Relaxed point defects in K2ZnGeO4 (Pca21)

Each is one defect in a periodic cell, named by the atoms that it adds and removes. Nearby atoms may have rearranged, and its site needn't be the most stable one. Unless it was free, the lattice is the bulk crystal's, which may come from another functional.

K in place of one O atom (Ge16K33O63Zn16, charge +2, atomic moments summing to 0.8 μB), loosely relaxed in r2SCAN:
128
Lattice="0 -11.0268 0 -11.0653 0 0 0 0 -15.8956" pbc="T T T"
K -5.334 -10.968 -15.841
Zn -2.616 -8.454 -15.78
Zn -8.218 -8.111 -15.785
Zn -2.707 -2.901 -15.79
Zn -8.249 -2.416 -15.78
K -10.833 -11.013 -15.652
K -4.694 -5.582 -15.631
O -6.45 -8.718 -15.245
O -0.899 -7.7 -15.181
O -6.509 -3.286 -15.242
O -0.959 -2.277 -15.205
O -3.766 -8.42 -14.232
O -9.292 -8.259 -14.182
O -3.792 -3.306 -14.238
O -9.345 -2.211 -14.23
K -2.689 -0.33 -13.905
K -8.031 -10.7 -13.816
Ge -11.019 -8.268 -13.784
Ge -5.492 -8.246 -13.829
Ge -5.468 -2.851 -13.837
Ge -11.008 -2.7 -13.808
K -2.388 -5.847 -13.67
K -8.221 -5.21 -13.714
O -5.925 -6.568 -13.486
O -0.073 -4.437 -13.512
O -5.67 -1.119 -13.539
O -0.519 -9.902 -13.397
O -5.846 -9.249 -12.405
O -5.919 -3.717 -12.358
O -0.401 -1.806 -12.35
O -0.236 -7.286 -12.328
Zn -11.059 -10.983 -11.865
Zn -5.512 -5.566 -11.879
Zn -5.451 -0.064 -11.893
K -2.618 -8.656 -11.785
Zn -10.966 -5.441 -11.838
K -8.208 -2.397 -11.793
K -8.183 -7.995 -11.738
K -2.716 -3.038 -11.739
O -3.631 -0.476 -11.355
O -9.227 -10.563 -11.346
O -3.732 -6.128 -11.317
O -9.225 -4.844 -11.244
O -1.219 -4.932 -10.515
O -6.69 -0.585 -10.481
O -6.712 -6.094 -10.434
O -1.114 -10.489 -10.346
Ge -8.193 -10.83 -9.938
K -10.861 -8.294 -9.851
K -5.316 -8.307 -9.907
Ge -2.684 -5.757 -9.944
Ge -8.194 -5.295 -9.886
K -5.37 -2.808 -9.878
K -10.892 -2.716 -9.889
Ge -2.648 -0.229 -9.904
O -7.723 -9.289 -9.198
O -2.222 -1.787 -9.178
O -2.17 -7.249 -9.128
O -7.682 -3.841 -9.009
O -9.029 -6.405 -8.786
O -3.441 -4.654 -8.778
O -3.469 -10.212 -8.735
O -8.943 -0.853 -8.717
K -0.28 -5.502 -8.031
K -5.799 -0.037 -7.981
Zn -2.883 -8.566 -7.894
Zn -8.441 -8.053 -7.904
K -5.774 -5.509 -7.947
Zn -2.95 -2.982 -7.87
Zn -8.462 -2.515 -7.855
K -0.275 -0.075 -7.844
O -4.584 -7.793 -7.266
O -4.699 -2.335 -7.271
O -10.115 -8.794 -7.192
O -10.2 -3.259 -7.248
O -7.302 -7.577 -6.41
O -1.794 -8.981 -6.339
K -3.093 -5.797 -6.338
K -8.499 -5.165 -6.325
O -1.853 -3.198 -6.264
O -7.398 -2.377 -6.23
K -8.503 -10.84 -6.107
Ge -5.691 -8.189 -5.952
K -3.101 -0.337 -5.99
Ge -0.182 -8.379 -5.901
Ge -0.157 -2.837 -5.87
Ge -5.695 -2.738 -5.863
O -0.211 -6.608 -5.654
O -5.712 -9.934 -5.629
O -5.512 -4.468 -5.477
O -10.843 -1.163 -5.429
O -5.183 -1.773 -4.466
O -10.754 -9.156 -4.38
O -5.306 -7.417 -4.399
O -10.901 -3.861 -4.421
Zn -0.916 -5.485 -4.291
K -8.186 -8.449 -4.065
Zn -5.66 -10.963 -3.972
Zn -0.116 -11.014 -3.907
K -2.936 -8.574 -3.895
Zn -5.162 -5.549 -3.924
K -8.619 -2.363 -3.88
K -2.91 -2.852 -3.79
O -3.007 -5.487 -3.639
O -7.539 -10.997 -3.438
O -1.969 -0.291 -3.403
K -9.255 -5.675 -3.176
O -4.511 -10.426 -2.49
O -0.66 -6.111 -2.451
O -6.277 -5.234 -2.361
O -10.1 -0.437 -2.319
Ge -2.372 -5.887 -1.989
K -5.837 -2.423 -1.97
Ge -2.974 -0.138 -1.953
Ge -8.477 -10.821 -1.945
K -5.738 -8.118 -1.86
K -0.226 -2.754 -1.871
K -0.127 -8.606 -1.786
O -8.589 -9.107 -1.541
O -3.194 -7.327 -1.404
O -8.532 -3.669 -1.407
O -3.371 -1.744 -1.298
Ge -7.378 -5.003 -0.938
O -2.4 -4.617 -0.787
O -2.245 -10.212 -0.651
O -8.498 -6.39 -0.747
O -7.798 -0.666 -0.569
K -10.847 -5.409 -0.01

K in place of one Zn atom (Ge16K33O64Zn15, charge -1), relaxed in r2SCAN:
128
Lattice="0 -11.0268 0 -11.0653 0 0 0 0 -15.8956" pbc="T T T"
K -5.281 -5.557 -15.868
K -10.82 -5.477 -15.886
K -5.33 -0.012 -15.892
K -10.848 -11.01 -15.841
Zn -2.652 -8.5 -15.782
Zn -8.149 -8.045 -15.848
Zn -2.662 -3.024 -15.827
Zn -8.216 -2.542 -15.802
O -6.416 -8.756 -15.283
O -0.97 -2.229 -15.262
O -6.518 -3.317 -15.174
O -0.96 -7.71 -15.129
O -9.27 -7.823 -14.281
O -3.767 -3.375 -14.284
O -9.363 -2.234 -14.281
O -3.744 -8.756 -14.208
K -8.066 -10.696 -13.972
K -8.09 -5.26 -13.98
K -2.584 -0.329 -13.953
Ge -5.443 -8.346 -13.853
K -2.594 -5.847 -13.863
Ge -5.413 -2.868 -13.857
Ge -11.033 -2.702 -13.871
Ge -10.946 -8.197 -13.805
O -0.248 -4.424 -13.561
O -5.593 -1.129 -13.569
O -0.187 -9.914 -13.493
O -5.7 -6.626 -13.519
O -5.934 -9.292 -12.437
O -0.438 -1.797 -12.42
O -0.187 -7.316 -12.291
O -5.778 -3.717 -12.342
K -8.059 -2.386 -11.954
Zn -10.952 -11.023 -11.906
Zn -5.49 -5.581 -11.884
Zn -10.934 -5.429 -11.896
Zn -5.397 -0.075 -11.924
K -2.504 -8.615 -11.774
K -2.684 -3.07 -11.799
K -8.24 -8.002 -11.741
O -9.131 -4.746 -11.592
O -9.071 -10.854 -11.489
O -3.536 -0.34 -11.408
O -3.685 -6.064 -11.311
O -6.753 -6.075 -10.484
O -1.16 -4.931 -10.506
O -6.518 -0.725 -10.494
O -1.013 -10.517 -10.397
Ge -8.255 -5.172 -10.098
Ge -8.031 -10.918 -10.045
K -5.263 -8.254 -10.001
K -10.782 -2.775 -9.989
Ge -2.626 -5.745 -9.925
K -5.252 -2.84 -9.851
Ge -2.568 -0.218 -9.932
K -10.805 -8.312 -9.694
O -7.594 -9.328 -9.515
O -7.67 -3.707 -9.27
O -2.229 -1.839 -9.286
O -2.182 -7.301 -9.196
O -9.341 -6.121 -9.136
O -3.3 -10.217 -8.687
O -3.37 -4.694 -8.696
O -8.782 -0.819 -8.722
K -0.166 -0.316 -7.971
K -5.728 -10.863 -7.942
K -5.802 -5.451 -7.931
K -0.351 -5.454 -7.863
Zn -2.9 -2.974 -7.851
Zn -8.38 -2.543 -7.916
Zn -2.971 -8.469 -7.848
K -8.317 -7.859 -7.718
O -4.744 -7.784 -7.318
O -10.148 -3.187 -7.3
O -4.586 -2.153 -7.237
O -10.387 -9.135 -7.072
O -1.765 -3.202 -6.287
O -7.322 -2.377 -6.285
O -2.018 -8.544 -6.171
K -8.511 -10.806 -6.03
K -2.917 -5.862 -5.943
Ge -0.076 -2.812 -5.877
Ge -5.613 -2.674 -5.882
K -2.979 -0.224 -5.922
Ge -0.276 -8.41 -5.815
K -8.481 -5.078 -5.824
Ge -5.492 -8.064 -5.711
O -7.083 -7.342 -5.663
O -10.829 -6.706 -5.584
O -5.252 -4.378 -5.563
O -5.395 -9.834 -5.502
O -10.873 -1.105 -5.484
O -10.678 -3.775 -4.458
O -4.701 -7.198 -4.365
O -5.259 -1.764 -4.396
O -0.038 -9.201 -4.224
Zn -0.062 -5.622 -3.992
Zn -5.569 -5.49 -3.972
Zn -5.643 -10.942 -3.933
K -2.973 -3.115 -3.877
Zn -0.15 -0.069 -3.871
K -8.681 -8.088 -3.811
K -8.434 -2.39 -3.814
K -2.736 -8.642 -3.623
O -7.5 -10.592 -3.414
O -1.866 -5.974 -3.387
O -7.328 -4.897 -3.342
O -1.94 -0.654 -3.332
O -4.439 -10.459 -2.478
O -9.901 -6.077 -2.535
O -4.414 -4.926 -2.455
O -9.995 -0.596 -2.442
Ge -8.476 -10.842 -1.959
K -5.745 -8.184 -2.032
Ge -2.903 -5.721 -1.979
Ge -8.408 -5.281 -1.995
K -0.266 -2.832 -1.978
K -5.806 -2.76 -1.926
Ge -2.953 -0.252 -1.939
K -0.223 -8.217 -1.788
O -8.913 -9.284 -1.233
O -3.336 -7.269 -1.219
O -8.922 -3.76 -1.235
O -3.472 -1.743 -1.138
O -2.145 -10.164 -0.81
O -7.652 -6.362 -0.81
O -2.101 -4.672 -0.798
O -7.684 -0.861 -0.77

Zn in place of one O atom (Ge16K32O63Zn17, charge +2), loosely relaxed in r2SCAN:
128
Lattice="0 -11.0268 0 -11.0653 0 0 0 0 -15.8956" pbc="T T T"
K -10.925 -5.506 -15.871
Zn -8.256 -2.405 -15.872
K -10.969 -10.985 -15.827
Zn -2.604 -8.503 -15.779
K -5.164 -5.417 -15.822
Zn -2.685 -2.981 -15.835
O -0.755 -7.934 -15.37
O -6.505 -3.129 -15.327
O -1.006 -2.213 -15.185
O -6.261 -8.972 -15.105
Zn -7.491 -7.521 -14.933
O -9.248 -7.586 -14.301
O -3.837 -3.355 -14.312
O -9.324 -2.261 -14.258
O -3.551 -8.445 -14.091
K -8.115 -10.761 -13.899
Ge -10.888 -8.194 -13.876
Ge -5.483 -2.81 -13.893
K -2.481 -5.84 -13.848
K -8.321 -4.831 -13.81
Ge -11.009 -2.667 -13.836
K -2.573 -0.283 -13.844
Ge -5.266 -8.41 -13.722
O -6.034 -6.754 -13.602
O -10.984 -9.91 -13.49
O -0.159 -4.399 -13.536
O -5.611 -1.087 -13.506
O -0.35 -7.274 -12.461
O -6.01 -3.768 -12.492
O -0.342 -1.774 -12.357
O -5.623 -9.24 -12.219
Zn -5.557 -5.581 -11.965
Zn -10.919 -10.987 -11.852
Zn -10.98 -5.451 -11.896
K -2.637 -3.079 -11.831
Zn -5.382 -0.119 -11.818
K -8.106 -8.036 -11.691
K -8.207 -2.374 -11.725
K -2.579 -8.624 -11.643
O -3.732 -5.985 -11.402
O -9.082 -10.595 -11.347
O -9.22 -4.874 -11.319
O -3.565 -0.575 -11.304
O -6.7 -6.093 -10.491
O -1.175 -4.953 -10.51
O -1.049 -10.513 -10.401
O -6.603 -0.65 -10.417
Ge -2.678 -5.73 -9.981
Ge -8.102 -10.864 -9.901
K -10.857 -8.269 -9.915
Ge -8.194 -5.297 -9.94
K -5.299 -2.887 -9.894
K -10.852 -2.782 -9.868
Ge -2.562 -0.267 -9.879
K -5.253 -8.227 -9.776
O -2.22 -7.299 -9.29
O -7.623 -9.316 -9.194
O -7.684 -3.822 -9.102
O -2.125 -1.791 -9.093
O -9.04 -6.443 -8.893
O -3.334 -10.191 -8.721
O -3.401 -4.694 -8.742
O -8.907 -0.884 -8.721
Zn -8.425 -8.045 -7.972
K -5.7 -0.018 -7.965
Zn -2.806 -8.505 -7.888
K -0.274 -5.6 -7.945
K -5.756 -5.499 -7.926
K -0.198 -0.12 -7.856
Zn -2.878 -3.041 -7.823
Zn -8.439 -2.559 -7.844
O -10.081 -8.848 -7.305
O -4.452 -7.713 -7.173
O -10.132 -3.365 -7.219
O -4.596 -2.277 -7.236
O -7.214 -7.6 -6.541
O -1.713 -8.712 -6.305
O -7.35 -2.323 -6.255
O -1.764 -3.323 -6.234
K -8.474 -10.776 -6.034
Ge -5.642 -8.18 -5.957
K -8.411 -5.117 -6.009
K -3.006 -0.335 -6.019
Ge -0.016 -8.365 -5.926
K -2.946 -5.809 -5.941
Ge -5.654 -2.7 -5.876
Ge -0.074 -2.945 -5.825
O -5.5 -9.916 -5.617
O -10.71 -6.662 -5.56
O -5.376 -4.42 -5.538
O -10.828 -1.234 -5.471
O -10.646 -9.281 -4.471
O -5.398 -7.365 -4.388
O -5.264 -1.758 -4.418
O -10.706 -3.839 -4.323
K -8.344 -7.904 -4.246
Zn -5.729 -10.947 -3.964
K -3.116 -8.664 -4.035
Zn -5.622 -5.497 -3.956
Zn -0.129 -0.053 -3.99
Zn -0.03 -5.695 -3.936
K -2.947 -3.049 -3.845
K -8.512 -2.303 -3.79
O -7.539 -10.461 -3.376
O -1.821 -6.162 -3.373
O -1.983 -0.286 -3.432
O -7.433 -4.991 -3.315
O -4.531 -10.497 -2.495
O -4.394 -5.02 -2.528
O -10.101 -0.351 -2.408
O -9.794 -6.465 -2.345
K -0.703 -8.468 -2.19
Ge -8.602 -10.527 -1.951
Ge -2.876 -5.773 -1.997
K -5.767 -2.803 -2.038
Ge -3.006 -0.219 -1.986
K -5.666 -8.274 -1.876
Ge -8.418 -5.352 -1.921
K -0.273 -2.7 -1.91
O -3.347 -1.851 -1.38
Zn -8.927 -8.09 -1.262
O -3.313 -7.312 -1.229
O -8.964 -3.888 -1.116
O -7.638 -6.597 -0.812
O -2.143 -4.659 -0.835
O -7.954 -0.607 -0.699
O -2.353 -10.277 -0.65
K -5.427 -0.245 -0.076

Zn in place of one O atom (Ge16K32O63Zn17, charge +4), loosely relaxed in r2SCAN:
128
Lattice="0 -11.0268 0 -11.0653 0 0 0 0 -15.8956" pbc="T T T"
K -5.293 -0.202 -15.866
Zn -7.179 -8.126 -15.814
Zn -2.745 -3.007 -15.779
Zn -8.2 -2.588 -15.829
K -11.043 -0.02 -15.752
O -0.482 -7.876 -15.542
O -5.409 -8.556 -15.437
O -0.916 -2.431 -15.328
O -6.462 -3.24 -15.175
O -9.307 -2.277 -14.283
O -2.936 -8.171 -14.215
O -3.759 -2.923 -14.123
K -8.176 -10.916 -13.983
Ge -0.967 -8.273 -13.87
Ge -10.988 -2.718 -13.874
Ge -4.783 -8.105 -13.791
Ge -5.485 -2.749 -13.766
K -2.703 -0.461 -13.784
K -8.171 -4.92 -13.728
K -2.687 -5.431 -13.608
O -0.593 -9.917 -13.479
O -5.463 -6.517 -13.525
O -0.06 -4.444 -13.524
O -5.861 -1.039 -13.461
O -0.653 -7.204 -12.554
O -5.192 -9.199 -12.507
O -0.399 -1.761 -12.461
O -5.881 -3.687 -12.312
Zn -11.044 -10.969 -11.883
K -7.938 -7.945 -11.915
Zn -11.043 -5.448 -11.878
Zn -5.352 -0.066 -11.867
Zn -5.43 -5.495 -11.783
K -8.185 -2.371 -11.709
O -9.18 -10.487 -11.566
K -2.643 -3.043 -11.615
O -9.183 -5.417 -11.368
K -2.688 -8.646 -11.316
O -3.676 -6.066 -11.197
O -3.609 -0.629 -11.231
O -6.639 -0.389 -10.484
O -6.634 -6.106 -10.415
O -1.131 -4.928 -10.43
O -1.065 -10.549 -10.338
Ge -8.227 -10.729 -10.068
K -10.736 -8.216 -9.993
Ge -8.156 -5.327 -9.924
K -10.893 -2.69 -9.87
K -5.392 -8.342 -9.842
Ge -2.601 -5.737 -9.83
K -5.321 -2.702 -9.769
Ge -2.596 -0.277 -9.817
O -7.899 -9.118 -9.417
O -7.796 -3.678 -9.381
O -2.041 -7.256 -9.111
O -8.994 -0.829 -8.952
O -2.16 -1.754 -8.95
O -3.438 -10.159 -8.766
O -8.83 -6.243 -8.581
O -3.355 -4.696 -8.616
Zn -8.445 -2.47 -7.983
Zn -2.858 -8.514 -7.898
Zn -8.424 -8.017 -7.925
K -0.193 -5.591 -7.891
K -5.767 -5.435 -7.88
K -5.807 -0.006 -7.912
K -0.143 -0.078 -7.813
Zn -2.812 -3.078 -7.701
O -4.601 -7.776 -7.385
O -10.177 -8.665 -7.348
O -10.097 -3.283 -7.33
O -4.547 -2.395 -7.017
O -7.334 -1.922 -6.503
O -1.777 -8.867 -6.329
O -7.315 -7.915 -6.346
O -1.637 -3.376 -6.16
K -8.578 -5.274 -6.09
K -2.948 -0.353 -6.12
K -8.483 -10.583 -5.967
Ge -5.605 -8.206 -6.001
K -2.894 -5.897 -5.964
Ge -0.123 -8.368 -5.939
Ge -10.999 -2.962 -5.846
Ge -5.852 -2.632 -5.849
O -5.309 -9.899 -5.515
O -0.054 -6.673 -5.385
O -6.155 -4.337 -5.443
O -10.714 -1.263 -5.412
O -5.084 -7.168 -4.658
O -10.605 -9.325 -4.569
O -10.345 -3.907 -4.466
O -5.539 -1.816 -4.301
K -3.115 -8.854 -4.137
K -8.476 -7.894 -4.002
Zn -5.69 -5.466 -3.976
K -3.024 -2.924 -3.962
Zn -0.028 -0.067 -3.99
Zn -5.721 -10.967 -3.936
Zn -0.022 -5.578 -3.819
K -8.362 -2.315 -3.839
O -1.874 -0.211 -3.365
O -7.435 -10.237 -3.211
O -1.498 -5.002 -2.774
O -4.355 -4.915 -2.704
O -7.083 -5.958 -2.574
O -4.499 -10.576 -2.458
K -0.667 -8.636 -2.365
K -5.569 -8.217 -2.363
O -10.049 -0.147 -2.293
O -9.935 -6.5 -2.126
K -0.226 -2.624 -2.129
Ge -2.956 -0.255 -1.964
Ge -2.926 -5.581 -1.931
K -5.698 -2.777 -1.879
Ge -8.413 -10.715 -1.834
O -3.016 -7.369 -1.821
Ge -8.473 -5.574 -1.606
O -3.198 -1.918 -1.42
O -8.838 -3.896 -1.285
O -7.674 -0.942 -0.852
O -8.577 -9.261 -0.652
O -2.429 -10.28 -0.574
Zn -9.827 -7.719 -0.428
Zn -2.911 -8.457 -0.284
O -2.871 -4.941 -0.283
K -5.458 -5.476 -0.089
K -0.247 -5.097 -0.139
O -8.253 -6.525 0

Zn in place of one O atom (Ge16K32O63Zn17, charge +1, atomic moments summing to 0.7 μB), loosely relaxed in r2SCAN:
128
Lattice="0 -11.0268 0 -11.0653 0 0 0 0 -15.8956" pbc="T T T"
K -10.918 -10.934 -15.853
K -10.876 -5.521 -15.883
Zn -2.605 -8.488 -15.754
K -5.195 -5.438 -15.82
Zn -2.674 -2.973 -15.826
O -0.807 -7.851 -15.263
O -6.484 -3.143 -15.322
O -0.998 -2.179 -15.181
O -6.387 -8.971 -15.075
Zn -7.724 -7.583 -14.966
O -3.818 -3.322 -14.294
O -9.307 -2.269 -14.285
O -3.645 -8.461 -14.124
K -8.149 -10.778 -13.929
O -9.272 -7.424 -13.888
K -2.492 -5.839 -13.873
Ge -5.476 -2.802 -13.892
K -2.561 -0.258 -13.863
Ge -10.921 -8.128 -13.782
K -8.288 -4.831 -13.785
Ge -10.992 -2.658 -13.848
Ge -5.358 -8.388 -13.734
O -6.091 -6.736 -13.596
O -10.996 -9.868 -13.475
O -0.168 -4.386 -13.535
O -5.632 -1.08 -13.502
O -5.991 -3.752 -12.481
O -0.514 -7.25 -12.384
O -0.31 -1.769 -12.36
O -5.635 -9.228 -12.21
Zn -5.558 -5.586 -11.993
Zn -10.921 -10.972 -11.865
Zn -10.989 -5.454 -11.899
K -2.611 -3.075 -11.844
Zn -5.393 -0.108 -11.822
K -2.669 -8.631 -11.663
K -8.204 -2.364 -11.741
K -8.06 -8.057 -11.611
O -3.731 -5.979 -11.418
O -9.085 -10.602 -11.321
O -9.244 -4.846 -11.292
O -3.575 -0.578 -11.315
O -6.686 -6.067 -10.488
O -1.175 -4.937 -10.492
O -1.066 -10.493 -10.424
O -6.6 -0.65 -10.407
Ge -2.68 -5.729 -9.996
Ge -8.1 -10.877 -9.88
K -10.882 -8.25 -9.927
Ge -8.192 -5.292 -9.942
K -5.295 -2.896 -9.925
K -10.835 -2.779 -9.868
Ge -2.57 -0.256 -9.896
K -5.265 -8.218 -9.765
O -2.241 -7.3 -9.295
O -7.617 -9.344 -9.141
O -7.675 -3.818 -9.111
O -2.113 -1.776 -9.111
O -9.018 -6.453 -8.893
O -3.418 -4.692 -8.768
O -3.348 -10.184 -8.736
O -8.906 -0.907 -8.709
K -0.264 -5.597 -7.956
Zn -2.831 -8.498 -7.887
Zn -8.432 -8.052 -7.944
K -5.763 -5.483 -7.926
Zn -2.875 -3.045 -7.86
K -0.209 -0.091 -7.89
K -5.694 -0.027 -7.944
Zn -8.415 -2.581 -7.831
O -10.11 -8.831 -7.316
O -4.604 -2.302 -7.301
O -4.469 -7.677 -7.185
O -10.113 -3.372 -7.212
O -7.226 -7.639 -6.499
O -1.731 -8.713 -6.313
O -1.768 -3.341 -6.279
O -7.311 -2.346 -6.251
K -8.507 -10.806 -6.086
K -8.418 -5.146 -5.963
K -2.967 -0.367 -6.017
Ge -0.036 -8.353 -5.925
Ge -5.624 -8.17 -5.943
K -2.915 -5.815 -5.928
Ge -5.606 -2.72 -5.897
Ge -0.09 -2.936 -5.845
O -5.393 -9.898 -5.626
O -10.759 -6.645 -5.571
O -5.332 -4.439 -5.553
O -10.907 -1.209 -5.523
O -10.662 -9.276 -4.479
O -5.123 -1.766 -4.481
O -5.392 -7.36 -4.371
O -10.752 -3.816 -4.336
K -8.327 -7.995 -4.181
Zn -5.684 -10.979 -4.009
K -3.105 -8.668 -4.013
Zn -0.111 -0.062 -3.981
Zn -11.055 -5.692 -3.9
Zn -5.612 -5.484 -3.946
K -2.872 -3.06 -3.827
K -8.518 -2.357 -3.802
O -7.555 -10.762 -3.583
O -1.811 -6.137 -3.36
O -1.982 -0.257 -3.433
O -7.406 -4.943 -3.337
O -4.54 -10.504 -2.492
O -4.373 -4.992 -2.527
O -9.773 -6.416 -2.44
O -10.078 -0.423 -2.435
K -0.666 -8.425 -2.16
Ge -8.522 -10.607 -2.073
K -5.764 -2.751 -2.061
Ge -2.868 -5.76 -1.983
Ge -3 -0.203 -1.984
Ge -8.384 -5.369 -1.942
K -0.239 -2.72 -1.885
K -5.67 -8.27 -1.833
O -3.329 -1.833 -1.367
O -3.303 -7.307 -1.228
Zn -8.961 -8.215 -1.134
O -8.961 -3.905 -1.144
O -7.559 -6.548 -0.833
O -2.13 -4.656 -0.811
O -7.878 -0.704 -0.805
O -2.335 -10.249 -0.659
K -5.426 -0.206 -0.056
Zn -8.238 -2.445 -0.019

Zn in place of one O atom (Ge16K32O63Zn17, charge +3, atomic moments summing to 0.6 μB), loosely relaxed in r2SCAN:
128
Lattice="0 -11.0268 0 -11.0653 0 0 0 0 -15.8956" pbc="T T T"
Zn -8.22 -2.601 -15.86
Zn -2.777 -3.013 -15.766
K -5.365 -0.202 -15.834
K -11.043 -0.023 -15.778
O -5.224 -8.517 -15.474
O -0.253 -7.824 -15.489
Zn -7.222 -8.21 -15.435
O -0.945 -2.432 -15.321
O -6.482 -3.234 -15.174
O -9.321 -2.333 -14.298
O -2.822 -8.178 -14.213
O -3.783 -2.897 -14.1
K -8.276 -10.926 -13.996
Ge -0.885 -8.269 -13.891
Ge -11.006 -2.733 -13.876
Ge -4.688 -8.115 -13.786
K -8.196 -5.002 -13.772
Ge -5.516 -2.751 -13.756
K -2.688 -0.431 -13.785
K -2.668 -5.446 -13.608
O -0.524 -9.926 -13.502
O -5.321 -6.516 -13.492
O -0.087 -4.456 -13.512
O -5.939 -1.054 -13.422
O -5.059 -9.221 -12.501
O -0.611 -7.239 -12.52
O -0.399 -1.772 -12.46
O -5.902 -3.711 -12.314
K -7.981 -7.969 -11.963
Zn -11.05 -10.97 -11.892
Zn -11.05 -5.47 -11.868
Zn -5.347 -0.063 -11.871
Zn -5.393 -5.502 -11.774
K -8.167 -2.328 -11.759
K -2.623 -3.069 -11.614
O -9.174 -10.582 -11.532
K -2.649 -8.593 -11.294
O -9.194 -5.484 -11.34
O -3.631 -6.022 -11.16
O -3.617 -0.682 -11.238
O -1.074 -10.528 -10.358
O -6.631 -6.11 -10.439
O -1.087 -4.92 -10.383
O -6.609 -0.31 -10.436
Ge -8.224 -10.71 -10.025
K -10.728 -8.212 -9.967
K -5.443 -8.386 -9.873
Ge -8.144 -5.328 -9.922
K -10.842 -2.676 -9.869
Ge -2.566 -5.713 -9.784
K -5.332 -2.684 -9.789
Ge -2.598 -0.279 -9.842
O -7.999 -9.058 -9.43
O -7.837 -3.643 -9.447
O -2.026 -7.233 -9.049
O -2.111 -1.744 -8.982
O -3.456 -10.153 -8.815
O -8.937 -0.777 -8.84
O -3.343 -4.669 -8.59
O -8.717 -6.175 -8.483
K -5.758 -5.485 -7.951
Zn -8.431 -2.493 -7.973
K -5.801 -11.005 -7.881
Zn -2.896 -8.527 -7.901
Zn -8.424 -7.989 -7.871
K -0.118 -5.59 -7.863
K -0.165 -0.044 -7.816
Zn -2.801 -3.03 -7.714
O -4.648 -7.806 -7.406
O -10.18 -8.638 -7.281
O -10.091 -3.269 -7.299
O -4.529 -2.269 -7.116
O -7.32 -2.017 -6.468
O -1.812 -8.906 -6.351
O -7.314 -7.996 -6.288
O -1.661 -3.325 -6.154
K -2.914 -0.368 -6.05
K -8.528 -10.64 -5.997
Ge -5.588 -8.235 -5.974
K -2.919 -5.871 -6
Ge -0.188 -8.354 -5.909
K -8.461 -5.23 -5.927
Ge -5.758 -2.632 -5.898
Ge -11.02 -2.935 -5.832
O -5.84 -4.373 -5.582
O -5.234 -9.92 -5.512
O -0.161 -6.652 -5.389
O -10.748 -1.229 -5.406
O -5.049 -7.207 -4.632
O -10.75 -9.293 -4.495
O -10.395 -3.887 -4.449
O -5.447 -1.833 -4.34
K -3.072 -8.842 -4.077
K -8.56 -8.002 -3.972
Zn -5.636 -5.467 -4.026
Zn -5.687 -10.983 -3.945
K -3.039 -2.983 -3.913
K -8.366 -2.297 -3.863
Zn -0.085 -0.063 -3.947
Zn -0.038 -5.585 -3.795
O -7.495 -10.441 -3.371
O -1.932 -0.324 -3.344
O -7.367 -5.735 -3.103
O -1.599 -5.033 -2.819
O -4.476 -4.975 -2.576
O -4.536 -10.522 -2.422
K -5.782 -8.158 -2.312
O -10.066 -0.191 -2.297
K -0.678 -8.6 -2.188
O -9.988 -6.432 -2.165
K -0.246 -2.643 -2.129
Ge -8.415 -10.735 -1.897
Ge -2.978 -5.616 -1.899
K -5.783 -2.781 -1.906
Ge -3.013 -0.271 -1.943
O -3.065 -7.395 -1.789
Ge -8.485 -5.493 -1.789
O -8.833 -3.819 -1.384
O -3.324 -1.912 -1.367
O -8.431 -9.184 -0.91
O -7.707 -0.925 -0.839
O -2.431 -10.287 -0.583
Zn -9.613 -7.668 -0.421
Zn -3.195 -8.553 -0.287
O -8.028 -6.429 -0.264
O -2.864 -4.942 -0.266
K -0.243 -5.117 -0.153
K -5.466 -5.487 -0.013
